Relaxed structures from a DFT study of these cases:
- a single Ru adatom on bare Ge(100), with buckled dimers (p(2×2))
- a 2-atom Ru cluster on bare Ge(100), with buckled dimers (p(2×2))
- a 3-atom Ru cluster on bare Ge(100), with buckled dimers (p(2×2))

They can include metastable forms and reference structures, such as a clean host or a free molecule. Learned potentials proposed many of the starting structures, and made any amorphous part.

A slab (Ge56H16Ru, net moment 2 μB), relaxed in r2SCAN+rVV10 with the first 32 atoms held:
73
Lattice="11.3135 0 0 0 11.3135 0 0 0 28.2" pbc="T T F"
H 3.683 0.842 2.007
H 9.322 0.855 2
H 4.815 1.974 2.007
H 10.459 1.992 2
H 0.855 3.665 2
H 6.499 3.683 2.007
H 1.992 4.802 2
H 7.63 4.815 2.007
H 3.665 6.512 2
H 9.34 6.499 2.007
H 4.802 7.648 2
H 10.472 7.63 2.007
H 0.842 9.34 2.007
H 6.512 9.322 2
H 1.974 10.472 2.007
H 7.648 10.459 2
Ge 2.828 0 2.938
Ge 8.485 0 2.938
Ge 0 2.828 2.938
Ge 5.657 2.828 2.938
Ge 2.828 5.657 2.938
Ge 8.485 5.657 2.938
Ge 0 8.485 2.938
Ge 5.657 8.485 2.938
Ge 1.414 1.414 4.352
Ge 7.071 1.414 4.352
Ge 4.243 4.242 4.352
Ge 9.899 4.242 4.352
Ge 1.414 7.071 4.352
Ge 7.071 7.071 4.352
Ge 4.243 9.899 4.352
Ge 9.899 9.899 4.352
Ge 5.656 0 5.767
Ge 11.294 0.01 5.756
Ge 8.511 2.797 5.764
Ge 2.787 2.869 5.769
Ge 0.008 5.648 5.771
Ge 5.646 5.676 5.756
Ge 2.859 8.459 5.764
Ge 8.456 8.514 5.762
Ge 4.218 1.437 7.101
Ge 7.077 4.238 7.085
Ge 9.882 7.087 7.104
Ge 1.418 9.893 7.085
Ge 9.915 1.408 7.253
Ge 1.396 4.26 7.27
Ge 4.248 7.055 7.253
Ge 7.054 9.916 7.252
Ge 5.677 2.826 8.474
Ge 8.506 5.627 8.492
Ge 0.028 8.465 8.491
Ge 2.83 11.292 8.475
Ge 0.007 2.817 8.739
Ge 2.84 5.65 8.739
Ge 5.676 8.439 8.737
Ge 8.53 11.296 8.738
Ge 7.188 1.694 10.039
Ge 3.958 9.777 10.04
Ru 6.168 10.794 9.999
Ge 1.573 1.421 10.082
Ge 4.235 4.084 10.081
Ge 9.769 4.197 10.091
Ge 7.244 7.081 10.065
Ge 1.456 7.2 10.09
Ge 9.888 9.727 10.065
Ge 10.629 6.339 10.833
Ge 6.381 4.954 10.874
Ge 0.701 10.589 10.874
Ge 4.825 0.835 11.259
Ge 8.084 3.281 11.718
Ge 8.934 8.036 11.672
Ge 2.371 8.884 11.719
Ge 3.096 2.562 11.756

A slab (Ge56H16Ru), relaxed in r2SCAN+rVV10 with the first 32 atoms held:
73
Lattice="11.3135 0 0 0 11.3135 0 0 0 28.2" pbc="T T F"
H 3.683 0.842 2.007
H 9.322 0.855 2
H 4.815 1.974 2.007
H 10.459 1.992 2
H 0.855 3.665 2
H 6.499 3.683 2.007
H 1.992 4.802 2
H 7.63 4.815 2.007
H 3.665 6.512 2
H 9.34 6.499 2.007
H 4.802 7.648 2
H 10.472 7.63 2.007
H 0.842 9.34 2.007
H 6.512 9.322 2
H 1.974 10.472 2.007
H 7.648 10.459 2
Ge 2.828 0 2.938
Ge 8.485 0 2.938
Ge 0 2.828 2.938
Ge 5.657 2.828 2.938
Ge 2.828 5.657 2.938
Ge 8.485 5.657 2.938
Ge 0 8.485 2.938
Ge 5.657 8.485 2.938
Ge 1.414 1.414 4.352
Ge 7.071 1.414 4.352
Ge 4.243 4.242 4.352
Ge 9.899 4.242 4.352
Ge 1.414 7.071 4.352
Ge 7.071 7.071 4.352
Ge 4.243 9.899 4.352
Ge 9.899 9.899 4.352
Ge 8.427 8.525 5.749
Ge 11.304 0.018 5.756
Ge 2.796 2.85 5.772
Ge 8.514 2.823 5.764
Ge 0.025 5.619 5.772
Ge 5.668 5.661 5.777
Ge 2.868 8.445 5.769
Ge 5.653 11.309 5.761
Ge 9.863 7.073 7.038
Ge 4.216 1.41 7.119
Ge 7.101 4.241 7.149
Ge 1.433 9.896 7.081
Ge 9.915 1.431 7.222
Ge 7.047 9.931 7.241
Ge 1.402 4.213 7.293
Ge 4.287 7.058 7.262
Ge 11.213 8.523 8.381
Ge 5.633 2.838 8.506
Ge 8.56 5.668 8.542
Ge 2.813 11.295 8.526
Ge 8.445 0.069 8.645
Ge 2.894 5.618 8.702
Ge 5.715 8.463 8.739
Ge 0.048 2.721 8.774
Ge 1.306 7.132 9.797
Ge 10 10.025 9.931
Ge 7.097 1.569 10.067
Ge 4.211 4.094 10.133
Ge 9.754 4.106 10.052
Ge 4.198 9.89 10.104
Ge 1.527 1.251 10.176
Ge 7.284 7.11 10.156
Ge 4.959 0.756 10.894
Ge 6.388 4.939 10.867
Ge 2.049 9.093 11.041
Ge 11.091 5.76 11.29
Ge 9.264 8.19 11.355
Ge 0.262 10.865 11.649
Ge 3.215 2.38 11.704
Ge 8.06 3.223 11.685
Ru 0.191 7.851 12.042

A slab (Ge56H16Ru, net moment 1 μB), relaxed in r2SCAN+rVV10 with the first 32 atoms held:
73
Lattice="11.3135 0 0 0 11.3135 0 0 0 28.2" pbc="T T F"
H 3.683 0.842 2.007
H 9.322 0.855 2
H 4.815 1.974 2.007
H 10.459 1.992 2
H 0.855 3.665 2
H 6.499 3.683 2.007
H 1.992 4.802 2
H 7.63 4.815 2.007
H 3.665 6.512 2
H 9.34 6.499 2.007
H 4.802 7.648 2
H 10.472 7.63 2.007
H 0.842 9.34 2.007
H 6.512 9.322 2
H 1.974 10.472 2.007
H 7.648 10.459 2
Ge 2.828 0 2.938
Ge 8.485 0 2.938
Ge 0 2.828 2.938
Ge 5.657 2.828 2.938
Ge 2.828 5.657 2.938
Ge 8.485 5.657 2.938
Ge 0 8.485 2.938
Ge 5.657 8.485 2.938
Ge 1.414 1.414 4.352
Ge 7.071 1.414 4.352
Ge 4.243 4.242 4.352
Ge 9.899 4.242 4.352
Ge 1.414 7.071 4.352
Ge 7.071 7.071 4.352
Ge 4.243 9.899 4.352
Ge 9.899 9.899 4.352
Ge 0.014 5.632 5.747
Ge 5.682 11.299 5.747
Ge 11.308 0.005 5.758
Ge 8.512 2.802 5.771
Ge 2.801 2.85 5.766
Ge 5.646 5.668 5.766
Ge 2.861 8.452 5.771
Ge 8.465 8.511 5.766
Ge 4.252 1.417 7.079
Ge 7.079 4.233 7.111
Ge 9.897 7.061 7.082
Ge 1.423 9.888 7.107
Ge 1.408 4.261 7.249
Ge 7.052 9.901 7.248
Ge 9.921 1.387 7.26
Ge 4.256 7.055 7.267
Ge 2.835 0.024 8.459
Ge 5.622 2.849 8.482
Ge 8.467 5.686 8.481
Ge 11.285 8.482 8.464
Ge 2.812 5.669 8.746
Ge 5.646 8.496 8.744
Ge 8.425 0.024 8.752
Ge 11.291 2.88 8.755
Ru 10.796 0.491 9.96
Ge 1.702 1.542 10.008
Ge 9.757 9.602 10.016
Ge 7.054 1.593 10.064
Ge 4.199 4.111 10.086
Ge 9.723 4.256 10.066
Ge 7.2 7.104 10.083
Ge 1.401 7.233 10.086
Ge 4.086 9.912 10.081
Ge 6.353 4.954 10.842
Ge 4.945 0.732 10.883
Ge 10.583 6.366 10.885
Ge 0.864 10.476 11.187
Ge 3.273 2.411 11.735
Ge 8.039 3.273 11.676
Ge 8.896 8.028 11.737
Ge 2.558 8.762 11.761

A slab (Ge56H16Ru, net moment 1 μB), relaxed in r2SCAN+rVV10 with the first 32 atoms held:
73
Lattice="11.3135 0 0 0 11.3135 0 0 0 28.2" pbc="T T F"
H 3.683 0.842 2.007
H 9.322 0.855 2
H 4.815 1.974 2.007
H 10.459 1.992 2
H 0.855 3.665 2
H 6.499 3.683 2.007
H 1.992 4.802 2
H 7.63 4.815 2.007
H 3.665 6.512 2
H 9.34 6.499 2.007
H 4.802 7.648 2
H 10.472 7.63 2.007
H 0.842 9.34 2.007
H 6.512 9.322 2
H 1.974 10.472 2.007
H 7.648 10.459 2
Ge 2.828 0 2.938
Ge 8.485 0 2.938
Ge 0 2.828 2.938
Ge 5.657 2.828 2.938
Ge 2.828 5.657 2.938
Ge 8.485 5.657 2.938
Ge 0 8.485 2.938
Ge 5.657 8.485 2.938
Ge 1.414 1.414 4.352
Ge 7.071 1.414 4.352
Ge 4.243 4.242 4.352
Ge 9.899 4.242 4.352
Ge 1.414 7.071 4.352
Ge 7.071 7.071 4.352
Ge 4.243 9.899 4.352
Ge 9.899 9.899 4.352
Ge 11.289 0.013 5.748
Ge 5.643 5.681 5.748
Ge 8.505 2.802 5.766
Ge 2.796 2.861 5.771
Ge 0.01 5.646 5.766
Ge 2.854 8.465 5.766
Ge 8.458 8.512 5.766
Ge 5.662 11.308 5.759
Ge 4.232 1.424 7.108
Ge 7.073 4.253 7.084
Ge 9.888 7.081 7.108
Ge 1.404 9.898 7.084
Ge 9.918 1.41 7.249
Ge 4.246 7.052 7.249
Ge 1.398 4.258 7.266
Ge 7.049 9.92 7.255
Ge 5.677 2.835 8.461
Ge 8.502 5.63 8.483
Ge 0.025 8.468 8.483
Ge 2.822 11.292 8.462
Ge 0.01 2.816 8.746
Ge 2.84 5.647 8.746
Ge 5.68 8.435 8.748
Ge 8.534 11.291 8.748
Ge 7.194 1.704 10.011
Ge 3.949 9.772 10.013
Ru 6.159 10.804 9.989
Ge 1.573 1.405 10.084
Ge 4.251 4.085 10.083
Ge 9.767 4.207 10.083
Ge 7.244 7.066 10.067
Ge 1.447 7.202 10.082
Ge 9.903 9.726 10.068
Ge 10.611 6.357 10.844
Ge 6.385 4.95 10.876
Ge 0.705 10.585 10.876
Ge 4.811 0.851 11.214
Ge 8.067 3.281 11.73
Ge 8.927 8.043 11.682
Ge 2.372 8.901 11.731
Ge 3.096 2.562 11.765

A slab (Ge56H16Ru, net moment 1 μB), relaxed in PBEsol with the first 32 atoms held:
73
Lattice="11.3135 0 0 0 11.3135 0 0 0 28.2" pbc="T T F"
H 3.683 0.842 2.007
H 9.322 0.855 2
H 4.815 1.974 2.007
H 10.459 1.992 2
H 0.855 3.665 2
H 6.499 3.683 2.007
H 1.992 4.802 2
H 7.63 4.815 2.007
H 3.665 6.512 2
H 9.34 6.499 2.007
H 4.802 7.648 2
H 10.472 7.63 2.007
H 0.842 9.34 2.007
H 6.512 9.322 2
H 1.974 10.472 2.007
H 7.648 10.459 2
Ge 2.828 0 2.938
Ge 8.485 0 2.938
Ge 0 2.828 2.938
Ge 5.657 2.828 2.938
Ge 2.828 5.657 2.938
Ge 8.485 5.657 2.938
Ge 0 8.485 2.938
Ge 5.657 8.485 2.938
Ge 1.414 1.414 4.352
Ge 7.071 1.414 4.352
Ge 4.243 4.242 4.352
Ge 9.899 4.242 4.352
Ge 1.414 7.071 4.352
Ge 7.071 7.071 4.352
Ge 4.243 9.899 4.352
Ge 9.899 9.899 4.352
Ge 0.013 5.63 5.75
Ge 8.532 2.78 5.782
Ge 2.8 2.851 5.774
Ge 5.651 5.662 5.773
Ge 2.867 8.447 5.776
Ge 8.46 8.515 5.774
Ge 0.004 11.309 5.756
Ge 5.682 11.301 5.751
Ge 4.253 1.418 7.094
Ge 7.093 4.223 7.114
Ge 9.894 7.059 7.089
Ge 1.43 9.885 7.117
Ge 9.953 1.366 7.28
Ge 1.405 4.263 7.262
Ge 4.264 7.051 7.279
Ge 7.05 9.914 7.264
Ge 2.81 0.047 8.482
Ge 5.623 2.856 8.501
Ge 8.455 5.695 8.503
Ge 11.27 8.498 8.473
Ge 8.424 0.038 8.772
Ge 11.272 2.897 8.768
Ge 2.803 5.68 8.764
Ge 5.631 8.515 8.766
Ru 10.774 0.562 9.919
Ge 1.677 1.568 10.031
Ge 9.759 9.641 10.02
Ge 7.071 1.609 10.099
Ge 4.189 4.113 10.106
Ge 9.697 4.238 10.101
Ge 7.203 7.135 10.11
Ge 1.394 7.256 10.103
Ge 4.046 9.911 10.113
Ge 6.374 4.946 10.842
Ge 4.917 0.758 10.857
Ge 10.547 6.393 10.857
Ge 0.795 10.49 11.137
Ge 8.046 3.261 11.739
Ge 3.259 2.416 11.757
Ge 8.903 8.067 11.757
Ge 2.497 8.801 11.805

A slab (Ge56H16Ru, net moment 1 μB), relaxed in rev-vdW-DF2 with the first 32 atoms held:
73
Lattice="11.3135 0 0 0 11.3135 0 0 0 28.2" pbc="T T F"
H 3.683 0.842 2.007
H 9.322 0.855 2
H 4.815 1.974 2.007
H 10.459 1.992 2
H 0.855 3.665 2
H 6.499 3.683 2.007
H 1.992 4.802 2
H 7.63 4.815 2.007
H 3.665 6.512 2
H 9.34 6.499 2.007
H 4.802 7.648 2
H 10.472 7.63 2.007
H 0.842 9.34 2.007
H 6.512 9.322 2
H 1.974 10.472 2.007
H 7.648 10.459 2
Ge 2.828 0 2.938
Ge 8.485 0 2.938
Ge 0 2.828 2.938
Ge 5.657 2.828 2.938
Ge 2.828 5.657 2.938
Ge 8.485 5.657 2.938
Ge 0 8.485 2.938
Ge 5.657 8.485 2.938
Ge 1.414 1.414 4.352
Ge 7.071 1.414 4.352
Ge 4.243 4.242 4.352
Ge 9.899 4.242 4.352
Ge 1.414 7.071 4.352
Ge 7.071 7.071 4.352
Ge 4.243 9.899 4.352
Ge 9.899 9.899 4.352
Ge 8.523 2.79 5.808
Ge 2.802 2.851 5.807
Ge 0.011 5.633 5.779
Ge 5.651 5.662 5.802
Ge 2.864 8.449 5.807
Ge 8.463 8.511 5.807
Ge 0.003 11.31 5.789
Ge 5.681 11.303 5.78
Ge 4.255 1.413 7.159
Ge 7.086 4.225 7.183
Ge 9.9 7.057 7.16
Ge 1.426 9.884 7.182
Ge 9.938 1.373 7.325
Ge 1.405 4.27 7.317
Ge 4.262 7.05 7.333
Ge 7.043 9.906 7.317
Ge 2.814 0.039 8.572
Ge 5.62 2.854 8.603
Ge 8.459 5.689 8.601
Ge 11.271 8.499 8.576
Ge 8.43 0.035 8.836
Ge 11.279 2.88 8.837
Ge 2.801 5.686 8.849
Ge 5.628 8.51 8.849
Ru 10.735 0.566 10.148
Ge 1.671 1.549 10.144
Ge 7.09 1.599 10.217
Ge 4.175 4.115 10.234
Ge 9.717 4.225 10.216
Ge 7.197 7.132 10.232
Ge 1.409 7.266 10.237
Ge 9.757 9.637 10.151
Ge 4.051 9.908 10.233
Ge 4.937 0.749 11.036
Ge 6.37 4.939 11.019
Ge 10.568 6.377 11.036
Ge 0.773 10.552 11.431
Ge 3.226 2.423 11.932
Ge 8.093 3.223 11.91
Ge 8.887 8.078 11.935
Ge 2.529 8.79 11.986

A slab (Ge56H16Ru2), relaxed in r2SCAN+rVV10 with the first 32 atoms held:
74
Lattice="11.3135 0 0 0 11.3135 0 0 0 28.2" pbc="T T F"
H 3.683 0.842 2.007
H 9.322 0.855 2
H 4.815 1.974 2.007
H 10.459 1.992 2
H 0.855 3.665 2
H 6.499 3.683 2.007
H 1.992 4.802 2
H 7.63 4.815 2.007
H 3.665 6.512 2
H 9.34 6.499 2.007
H 4.802 7.648 2
H 10.472 7.63 2.007
H 0.842 9.34 2.007
H 6.512 9.322 2
H 1.974 10.472 2.007
H 7.648 10.459 2
Ge 2.828 0 2.938
Ge 8.485 0 2.938
Ge 0 2.828 2.938
Ge 5.657 2.828 2.938
Ge 2.828 5.657 2.938
Ge 8.485 5.657 2.938
Ge 0 8.485 2.938
Ge 5.657 8.485 2.938
Ge 1.414 1.414 4.352
Ge 7.071 1.414 4.352
Ge 4.243 4.242 4.352
Ge 9.899 4.242 4.352
Ge 1.414 7.071 4.352
Ge 7.071 7.071 4.352
Ge 4.243 9.899 4.352
Ge 9.899 9.899 4.352
Ge 11.264 0.019 5.737
Ge 2.796 2.882 5.738
Ge 8.48 2.814 5.789
Ge 5.66 5.634 5.759
Ge 11.308 5.676 5.784
Ge 2.888 8.417 5.763
Ge 8.485 8.514 5.765
Ge 5.708 11.275 5.778
Ge 4.299 1.493 7.04
Ge 1.358 9.826 7.01
Ge 9.852 1.372 7.244
Ge 7.039 4.222 7.191
Ge 1.412 4.276 7.229
Ge 9.903 7.132 7.178
Ge 4.255 6.959 7.272
Ge 7.173 9.923 7.302
Ge 2.622 0.191 8.182
Ge 5.698 2.72 8.627
Ge 11.189 2.929 8.581
Ge 8.387 5.778 8.553
Ge 5.797 8.343 8.604
Ge 0.089 8.485 8.605
Ge 2.879 5.515 8.792
Ge 8.611 11.272 8.876
Ge 3.857 10.222 9.745
Ge 1.315 1.478 9.903
Ge 9.704 4.276 10.058
Ge 1.564 7.123 10.126
Ge 7.089 1.415 10.207
Ge 4.258 3.971 10.279
Ge 10.141 9.778 10.284
Ge 7.244 7.128 10.446
Ge 10.706 6.348 10.892
Ru 5.341 8.835 10.87
Ge 6.473 4.814 10.999
Ge 3.321 1.766 11.286
Ge 1.007 10.797 11.322
Ge 5.872 11.026 11.641
Ge 8.167 3.136 11.708
Ge 3.195 8.246 11.718
Ge 9.149 8.034 11.858
Ru 3.369 10.746 11.934

A slab (Ge56H16Ru2), relaxed in r2SCAN+rVV10 with the first 32 atoms held:
74
Lattice="11.3135 0 0 0 11.3135 0 0 0 28.2" pbc="T T F"
H 3.683 0.842 2.007
H 9.322 0.855 2
H 4.815 1.974 2.007
H 10.459 1.992 2
H 0.855 3.665 2
H 6.499 3.683 2.007
H 1.992 4.802 2
H 7.63 4.815 2.007
H 3.665 6.512 2
H 9.34 6.499 2.007
H 4.802 7.648 2
H 10.472 7.63 2.007
H 0.842 9.34 2.007
H 6.512 9.322 2
H 1.974 10.472 2.007
H 7.648 10.459 2
Ge 2.828 0 2.938
Ge 8.485 0 2.938
Ge 0 2.828 2.938
Ge 5.657 2.828 2.938
Ge 2.828 5.657 2.938
Ge 8.485 5.657 2.938
Ge 0 8.485 2.938
Ge 5.657 8.485 2.938
Ge 1.414 1.414 4.352
Ge 7.071 1.414 4.352
Ge 4.243 4.242 4.352
Ge 9.899 4.242 4.352
Ge 1.414 7.071 4.352
Ge 7.071 7.071 4.352
Ge 4.243 9.899 4.352
Ge 9.899 9.899 4.352
Ge 0.009 -0.001 5.736
Ge 8.474 8.491 5.745
Ge 2.835 2.832 5.771
Ge 8.482 2.816 5.766
Ge 0.024 5.63 5.766
Ge 5.639 5.663 5.778
Ge 2.854 8.452 5.766
Ge 5.697 11.285 5.76
Ge 4.293 1.415 7.111
Ge 9.87 7.047 7.102
Ge 1.412 9.891 7.102
Ge 9.948 1.42 7.191
Ge 7.053 4.225 7.152
Ge 1.453 4.254 7.248
Ge 7.061 9.842 7.235
Ge 4.258 7.081 7.263
Ge 2.895 11.258 8.436
Ge 8.446 5.675 8.534
Ge 11.195 8.566 8.467
Ge 8.444 0.067 8.602
Ge 5.541 2.899 8.621
Ge 11.261 2.901 8.675
Ge 2.741 5.764 8.726
Ge 5.684 8.457 8.76
Ru 10.84 0.675 10.006
Ge 1.77 1.5 9.95
Ge 9.779 4.229 10.13
Ge 4.266 4.407 10.08
Ge 7.141 6.988 10.145
Ge 1.354 7.347 10.071
Ge 4.228 9.977 10.059
Ge 9.713 9.732 10.151
Ge 7.45 2.94 10.505
Ge 5.541 0.718 10.729
Ru 7.959 0.663 10.814
Ge 10.522 6.446 10.931
Ge 0.7 10.341 11.179
Ge 3.621 2.306 11.265
Ge 6.236 5.048 11.444
Ge 9.822 1.929 11.737
Ge 2.62 8.843 11.72
Ge 8.764 8.059 11.765

A slab (Ge56H16Ru2), relaxed in r2SCAN+rVV10 with the first 32 atoms held:
74
Lattice="11.3135 0 0 0 11.3135 0 0 0 28.2" pbc="T T F"
H 3.683 0.842 2.007
H 9.322 0.855 2
H 4.815 1.974 2.007
H 10.459 1.992 2
H 0.855 3.665 2
H 6.499 3.683 2.007
H 1.992 4.802 2
H 7.63 4.815 2.007
H 3.665 6.512 2
H 9.34 6.499 2.007
H 4.802 7.648 2
H 10.472 7.63 2.007
H 0.842 9.34 2.007
H 6.512 9.322 2
H 1.974 10.472 2.007
H 7.648 10.459 2
Ge 2.828 0 2.938
Ge 8.485 0 2.938
Ge 0 2.828 2.938
Ge 5.657 2.828 2.938
Ge 2.828 5.657 2.938
Ge 8.485 5.657 2.938
Ge 0 8.485 2.938
Ge 5.657 8.485 2.938
Ge 1.414 1.414 4.352
Ge 7.071 1.414 4.352
Ge 4.243 4.242 4.352
Ge 9.899 4.242 4.352
Ge 1.414 7.071 4.352
Ge 7.071 7.071 4.352
Ge 4.243 9.899 4.352
Ge 9.899 9.899 4.352
Ge 11.26 0.026 5.732
Ge 2.792 2.88 5.735
Ge 8.483 2.815 5.787
Ge 5.663 5.633 5.754
Ge 11.311 5.675 5.782
Ge 2.884 8.424 5.758
Ge 8.489 8.504 5.761
Ge 5.71 11.271 5.772
Ge 4.288 1.478 7.028
Ge 1.357 9.837 7.006
Ge 9.86 1.383 7.249
Ge 7.051 4.232 7.193
Ge 1.412 4.275 7.229
Ge 9.907 7.127 7.184
Ge 4.256 6.965 7.26
Ge 7.175 9.914 7.291
Ge 2.614 0.196 8.189
Ge 5.689 2.719 8.593
Ge 11.203 2.928 8.595
Ge 8.404 5.769 8.571
Ge 5.797 8.345 8.603
Ge 0.085 8.495 8.592
Ge 2.887 5.52 8.777
Ge 8.614 11.261 8.857
Ge 3.823 10.214 9.751
Ge 1.338 1.487 9.919
Ge 9.702 4.24 10.076
Ge 1.55 7.122 10.093
Ge 7.05 1.379 10.153
Ge 4.288 3.977 10.249
Ge 10.15 9.784 10.28
Ge 7.253 7.128 10.449
Ge 10.702 6.327 10.9
Ru 5.315 8.816 10.869
Ge 6.488 4.819 10.973
Ge 3.378 1.744 11.256
Ge 0.973 10.806 11.313
Ge 5.801 11.044 11.628
Ge 8.133 3.098 11.692
Ge 3.156 8.235 11.752
Ge 9.158 8.038 11.852
Ru 3.317 10.713 11.948

A slab (Ge56H16Ru2), relaxed in PBEsol with the first 32 atoms held:
74
Lattice="11.3135 0 0 0 11.3135 0 0 0 28.2" pbc="T T F"
H 3.683 0.842 2.007
H 9.322 0.855 2
H 4.815 1.974 2.007
H 10.459 1.992 2
H 0.855 3.665 2
H 6.499 3.683 2.007
H 1.992 4.802 2
H 7.63 4.815 2.007
H 3.665 6.512 2
H 9.34 6.499 2.007
H 4.802 7.648 2
H 10.472 7.63 2.007
H 0.842 9.34 2.007
H 6.512 9.322 2
H 1.974 10.472 2.007
H 7.648 10.459 2
Ge 2.828 0 2.938
Ge 8.485 0 2.938
Ge 0 2.828 2.938
Ge 5.657 2.828 2.938
Ge 2.828 5.657 2.938
Ge 8.485 5.657 2.938
Ge 0 8.485 2.938
Ge 5.657 8.485 2.938
Ge 1.414 1.414 4.352
Ge 7.071 1.414 4.352
Ge 4.243 4.242 4.352
Ge 9.899 4.242 4.352
Ge 1.414 7.071 4.352
Ge 7.071 7.071 4.352
Ge 4.243 9.899 4.352
Ge 9.899 9.899 4.352
Ge 11.254 0.03 5.733
Ge 2.799 2.872 5.746
Ge 8.478 2.823 5.795
Ge 5.665 5.632 5.755
Ge 11.309 5.673 5.789
Ge 2.888 8.422 5.763
Ge 8.495 8.5 5.766
Ge 5.718 11.26 5.778
Ge 4.3 1.465 7.049
Ge 1.343 9.828 7.004
Ge 7.045 4.24 7.213
Ge 1.413 4.273 7.235
Ge 9.908 7.127 7.206
Ge 9.854 1.382 7.255
Ge 4.255 6.958 7.269
Ge 7.187 9.91 7.304
Ge 2.577 0.212 8.192
Ge 5.686 2.723 8.616
Ge 11.188 2.939 8.605
Ge 8.355 5.817 8.606
Ge 5.823 8.319 8.611
Ge 0.096 8.488 8.614
Ge 2.898 5.504 8.787
Ge 8.626 11.255 8.88
Ge 3.778 10.161 9.722
Ge 1.329 1.501 9.959
Ge 9.666 4.246 10.086
Ge 1.57 7.106 10.116
Ge 7.082 1.408 10.169
Ge 4.304 3.99 10.281
Ge 10.174 9.787 10.31
Ge 7.254 7.185 10.548
Ge 6.531 4.835 10.95
Ge 10.679 6.349 10.877
Ru 5.316 8.822 10.871
Ge 3.457 1.689 11.196
Ge 1.007 10.785 11.342
Ge 5.77 11.066 11.58
Ge 8.146 3.102 11.754
Ge 3.175 8.226 11.774
Ge 9.197 8.058 11.908
Ru 3.334 10.682 11.947

A slab (Ge56H16Ru2), relaxed in rev-vdW-DF2 with the first 32 atoms held:
74
Lattice="11.3135 0 0 0 11.3135 0 0 0 28.2" pbc="T T F"
H 3.683 0.842 2.007
H 9.322 0.855 2
H 4.815 1.974 2.007
H 10.459 1.992 2
H 0.855 3.665 2
H 6.499 3.683 2.007
H 1.992 4.802 2
H 7.63 4.815 2.007
H 3.665 6.512 2
H 9.34 6.499 2.007
H 4.802 7.648 2
H 10.472 7.63 2.007
H 0.842 9.34 2.007
H 6.512 9.322 2
H 1.974 10.472 2.007
H 7.648 10.459 2
Ge 2.828 0 2.938
Ge 8.485 0 2.938
Ge 0 2.828 2.938
Ge 5.657 2.828 2.938
Ge 2.828 5.657 2.938
Ge 8.485 5.657 2.938
Ge 0 8.485 2.938
Ge 5.657 8.485 2.938
Ge 1.414 1.414 4.352
Ge 7.071 1.414 4.352
Ge 4.243 4.242 4.352
Ge 9.899 4.242 4.352
Ge 1.414 7.071 4.352
Ge 7.071 7.071 4.352
Ge 4.243 9.899 4.352
Ge 9.899 9.899 4.352
Ge 11.26 0.026 5.766
Ge 8.477 2.822 5.825
Ge 2.799 2.873 5.773
Ge 5.667 5.63 5.788
Ge 11.308 5.675 5.813
Ge 2.888 8.425 5.796
Ge 8.489 8.502 5.801
Ge 5.711 11.268 5.812
Ge 4.291 1.473 7.116
Ge 1.353 9.835 7.079
Ge 9.855 1.38 7.308
Ge 7.039 4.226 7.278
Ge 1.414 4.275 7.283
Ge 4.257 6.96 7.326
Ge 9.911 7.123 7.262
Ge 7.178 9.918 7.366
Ge 2.584 0.214 8.311
Ge 5.678 2.72 8.726
Ge 11.203 2.928 8.685
Ge 8.385 5.785 8.683
Ge 5.817 8.324 8.706
Ge 0.092 8.489 8.704
Ge 2.894 5.51 8.864
Ge 8.624 11.258 8.962
Ge 3.797 10.19 9.884
Ge 1.319 1.499 10.105
Ge 9.695 4.231 10.208
Ge 1.58 7.119 10.223
Ge 7.072 1.379 10.299
Ge 4.27 3.997 10.417
Ge 10.152 9.777 10.424
Ge 7.276 7.149 10.62
Ru 5.327 8.791 10.997
Ge 6.514 4.808 11.13
Ge 10.709 6.331 11.081
Ge 3.425 1.707 11.414
Ge 0.975 10.783 11.523
Ge 5.819 11.013 11.806
Ge 8.18 3.063 11.911
Ge 3.186 8.189 11.963
Ge 9.161 8.068 12.083
Ru 3.332 10.675 12.127

A slab (Ge56H16Ru3), relaxed in r2SCAN+rVV10 with the first 32 atoms held:
75
Lattice="11.3135 0 0 0 11.3135 0 0 0 28.2" pbc="T T F"
H 3.683 0.842 2.007
H 9.322 0.855 2
H 4.815 1.974 2.007
H 10.459 1.992 2
H 0.855 3.665 2
H 6.499 3.683 2.007
H 1.992 4.802 2
H 7.63 4.815 2.007
H 3.665 6.512 2
H 9.34 6.499 2.007
H 4.802 7.648 2
H 10.472 7.63 2.007
H 0.842 9.34 2.007
H 6.512 9.322 2
H 1.974 10.472 2.007
H 7.648 10.459 2
Ge 2.828 0 2.938
Ge 8.485 0 2.938
Ge 0 2.828 2.938
Ge 5.657 2.828 2.938
Ge 2.828 5.657 2.938
Ge 8.485 5.657 2.938
Ge 0 8.485 2.938
Ge 5.657 8.485 2.938
Ge 1.414 1.414 4.352
Ge 7.071 1.414 4.352
Ge 4.243 4.242 4.352
Ge 9.899 4.242 4.352
Ge 1.414 7.071 4.352
Ge 7.071 7.071 4.352
Ge 4.243 9.899 4.352
Ge 9.899 9.899 4.352
Ge 0.041 5.622 5.741
Ge 8.503 8.49 5.731
Ge 5.666 11.291 5.737
Ge 11.3 0.027 5.78
Ge 2.832 2.8 5.789
Ge 8.495 2.826 5.76
Ge 5.624 5.671 5.763
Ge 2.828 8.512 5.814
Ge 7.074 4.267 7.114
Ge 9.931 7.058 7.063
Ge 7.116 9.92 7.144
Ge 4.208 1.301 7.156
Ge 9.88 1.431 7.222
Ge 1.383 4.187 7.23
Ge 1.402 9.951 7.211
Ge 4.185 7.041 7.257
Ge 5.616 2.805 8.438
Ge 8.46 5.75 8.492
Ge 11.17 8.576 8.52
Ge 8.384 0.093 8.652
Ge 11.295 2.795 8.715
Ge 2.497 5.826 8.738
Ge 3.095 11.03 8.724
Ge 6.002 8.539 8.803
Ru 4.876 6.479 9.594
Ge 4.095 4.171 9.843
Ge 1.389 1.247 10.021
Ge 9.647 4.099 10.025
Ge 9.693 9.873 10.01
Ge 6.966 1.553 10.068
Ge 0.939 7.12 10.245
Ru 7.636 7.304 10.254
Ru 4.354 9.459 10.379
Ge 4.966 0.359 10.838
Ge 6.643 5.285 10.822
Ge 9.888 6.406 10.845
Ge 2.007 9.339 10.865
Ge 3.284 2.278 11.153
Ge 6.501 9.21 11.433
Ge 3.612 7.229 11.481
Ge 0.179 10.932 11.455
Ge 7.938 3.245 11.676
Ge 8.812 8.707 12.139
